Relaxed structures: ZrNCl

In a sheet of ZrNCl, one N atom in 8 was replaced by C or O. All runs used one cell of 24 atoms, in which the atoms and the in-plane lattice relaxed.

A sheet of ZrNCl, relaxed in r2SCAN:
24
Lattice="-4.127 7.0834 0 -4.127 -7.0834 0 0 0 18.6814" pbc="T T F"
Cl -4.127 -5.313 6.514
Cl -4.127 -1.771 6.514
Cl -4.127 1.771 6.514
Cl -4.127 5.313 6.514
Zr -4.127 -3.542 8.444
Zr -4.127 0 8.444
Zr 0 0 8.444
Zr -4.127 3.542 8.444
N -2.064 -3.542 9.03
N -6.191 0 9.03
N -2.064 0 9.03
N -2.064 3.542 9.03
N -4.127 -5.313 9.651
N -4.127 -1.771 9.651
N -4.127 1.771 9.651
N -4.127 5.313 9.651
Zr -6.191 -1.771 10.238
Zr -2.064 -1.771 10.238
Zr -6.191 1.771 10.238
Zr -2.064 1.771 10.238
Cl -2.064 -3.542 12.167
Cl -6.191 0 12.167
Cl -2.064 0 12.167
Cl -2.064 3.542 12.167

A sheet of ZrNCl, relaxed in r2SCAN+rVV10:
24
Lattice="-4.1159 7.0641 0 -4.1159 -7.0641 0 0 0 18.6814" pbc="T T F"
Cl -4.116 -5.298 6.515
Cl -4.116 -1.766 6.515
Cl -4.116 1.766 6.515
Cl -4.116 5.298 6.515
Zr -4.116 -3.532 8.442
Zr -4.116 0 8.442
Zr 0 0 8.442
Zr -4.116 3.532 8.442
N -2.058 -3.532 9.028
N -6.174 0 9.028
N -2.058 0 9.028
N -2.058 3.532 9.028
N -4.116 -5.298 9.653
N -4.116 -1.766 9.653
N -4.116 1.766 9.653
N -4.116 5.298 9.653
Zr -6.174 -1.766 10.24
Zr -2.058 -1.766 10.24
Zr -6.174 1.766 10.24
Zr -2.058 1.766 10.24
Cl -2.058 -3.532 12.166
Cl -6.174 0 12.166
Cl -2.058 0 12.166
Cl -2.058 3.532 12.166

C substituting for N in a sheet of ZrNCl, 1 in 8, spin-polarized, relaxed in r2SCAN:
24
Lattice="-4.1472 7.0876 0 -4.1472 -7.0876 0 0 0 18.6814" pbc="T T F"
Cl -4.215 -5.299 6.515
Cl -4.079 -1.789 6.515
Cl -4.079 1.789 6.515
Cl -4.215 5.299 6.515
Zr -4.147 -3.544 8.446
Zr -4.128 0 8.43
Zr -0.019 0 8.43
Zr -4.147 3.544 8.446
N -2.074 -3.539 9.029
C -6.221 0 8.957
N -2.074 0 9.032
N -2.074 3.539 9.029
N -4.156 -5.316 9.662
N -4.138 -1.771 9.662
N -4.138 1.771 9.662
N -4.156 5.316 9.662
Zr -6.221 -1.775 10.236
Zr -6.221 1.775 10.236
Zr -2.074 -1.781 10.252
Zr -2.074 1.781 10.252
Cl -2.074 -3.518 12.182
Cl -6.221 0 12.163
Cl -2.074 0 12.171
Cl -2.074 3.518 12.182

C substituting for N in a sheet of ZrNCl, 1 in 8, spin-polarized, relaxed in PBEsol:
24
Lattice="-4.1299 7.0205 0 -4.1299 -7.0205 0 0 0 18.6814" pbc="T T F"
Cl -4.198 -5.25 6.535
Cl -4.062 -1.771 6.535
Cl -4.062 1.771 6.535
Cl -4.198 5.25 6.535
Zr -4.112 0 8.435
Zr -0.018 0 8.435
Zr -4.13 -3.51 8.453
Zr -4.13 3.51 8.453
N -2.065 -3.504 9.022
C -6.195 0 8.954
N -2.065 0 9.025
N -2.065 3.504 9.022
N -4.137 -5.265 9.668
N -4.123 -1.755 9.668
N -4.123 1.755 9.668
N -4.137 5.265 9.668
Zr -6.195 -1.756 10.232
Zr -2.065 -1.762 10.244
Zr -6.195 1.756 10.232
Zr -2.065 1.762 10.244
Cl -6.195 0 12.144
Cl -2.065 -3.484 12.161
Cl -2.065 0 12.151
Cl -2.065 3.484 12.161

C substituting for N in a sheet of ZrNCl, 1 in 8, spin-polarized, relaxed in r2SCAN+rVV10:
24
Lattice="-4.1338 7.0657 0 -4.1338 -7.0657 0 0 0 18.6814" pbc="T T F"
Cl -4.208 -5.281 6.515
Cl -4.06 -1.784 6.515
Cl -4.06 1.784 6.515
Cl -4.208 5.281 6.515
Zr -4.134 -3.533 8.443
Zr -4.114 0 8.426
Zr -0.02 0 8.426
Zr -4.134 3.533 8.443
N -2.067 -3.526 9.027
C -6.201 0 8.954
N -2.067 0 9.027
N -2.067 3.526 9.027
N -4.142 -5.301 9.664
N -4.126 -1.765 9.664
N -4.126 1.765 9.664
N -4.142 5.301 9.664
Zr -6.201 -1.768 10.24
Zr -6.201 1.768 10.24
Zr -2.067 -1.775 10.253
Zr -2.067 1.775 10.253
Cl -2.067 -3.507 12.181
Cl -6.201 0 12.165
Cl -2.067 0 12.17
Cl -2.067 3.507 12.181

O substituting for N in a sheet of ZrNCl, 1 in 8, spin-polarized, relaxed in r2SCAN:
24
Lattice="-4.1497 7.122 0 -4.1497 -7.122 0 0 0 18.6814" pbc="T T F"
Cl -4.11 -5.328 6.543
Cl -4.189 -1.794 6.543
Cl -4.189 1.794 6.543
Cl -4.11 5.328 6.543
Zr -4.15 -3.561 8.48
Zr -4.1 0 8.456
Zr -0.049 0 8.456
Zr -4.15 3.561 8.48
N -2.075 0 8.938
O -6.225 0 9.001
N -2.075 -3.554 9.054
N -2.075 3.554 9.054
N -4.134 -5.383 9.663
N -4.166 -1.739 9.663
N -4.166 1.739 9.663
N -4.134 5.383 9.663
Zr -6.225 -1.828 10.239
Zr -2.075 -1.777 10.207
Zr -6.225 1.828 10.239
Zr -2.075 1.777 10.207
Cl -6.225 -3.556 12.145
Cl -6.225 0 12.123
Cl -2.075 0 12.131
Cl -6.225 3.556 12.145

O substituting for N in a sheet of ZrNCl, 1 in 8, spin-polarized, relaxed in PBEsol:
24
Lattice="-4.1407 7.0597 0 -4.1407 -7.0597 0 0 0 18.6814" pbc="T T F"
Cl -4.101 -5.281 6.567
Cl -4.18 -1.779 6.567
Cl -4.18 1.779 6.567
Cl -4.101 5.281 6.567
Zr -4.141 -3.53 8.491
Zr -4.093 0 8.466
Zr -0.047 0 8.466
Zr -4.141 3.53 8.491
N -2.07 0 8.931
N -2.07 -3.524 9.044
O -6.211 0 8.993
N -2.07 3.524 9.044
N -4.126 -5.335 9.671
N -4.156 -1.725 9.671
N -4.156 1.725 9.671
N -4.126 5.335 9.671
Zr -6.211 -1.809 10.228
Zr -2.07 -1.76 10.196
Zr -6.211 1.809 10.228
Zr -2.07 1.76 10.196
Cl -6.211 -3.525 12.119
Cl -6.211 0 12.102
Cl -2.07 0 12.107
Cl -6.211 3.525 12.119

O substituting for N in a sheet of ZrNCl, 1 in 8, spin-polarized, relaxed in r2SCAN+rVV10:
24
Lattice="-4.1385 7.1021 0 -4.1385 -7.1021 0 0 0 18.6814" pbc="T T F"
Cl -4.094 -5.313 6.544
Cl -4.183 -1.789 6.544
Cl -4.183 1.789 6.544
Cl -4.094 5.313 6.544
Zr -4.139 -3.551 8.479
Zr -4.091 0 8.453
Zr -0.047 0 8.453
Zr -4.139 3.551 8.479
N -2.069 0 8.934
O -6.208 0 9
N -2.069 -3.544 9.052
N -2.069 3.544 9.052
N -4.122 -5.369 9.665
N -4.155 -1.734 9.665
N -4.155 1.734 9.665
N -4.122 5.369 9.665
Zr -6.208 -1.823 10.242
Zr -2.069 -1.771 10.208
Zr -6.208 1.823 10.242
Zr -2.069 1.771 10.208
Cl -6.208 -3.548 12.144
Cl -6.208 0 12.123
Cl -2.069 0 12.13
Cl -6.208 3.548 12.144
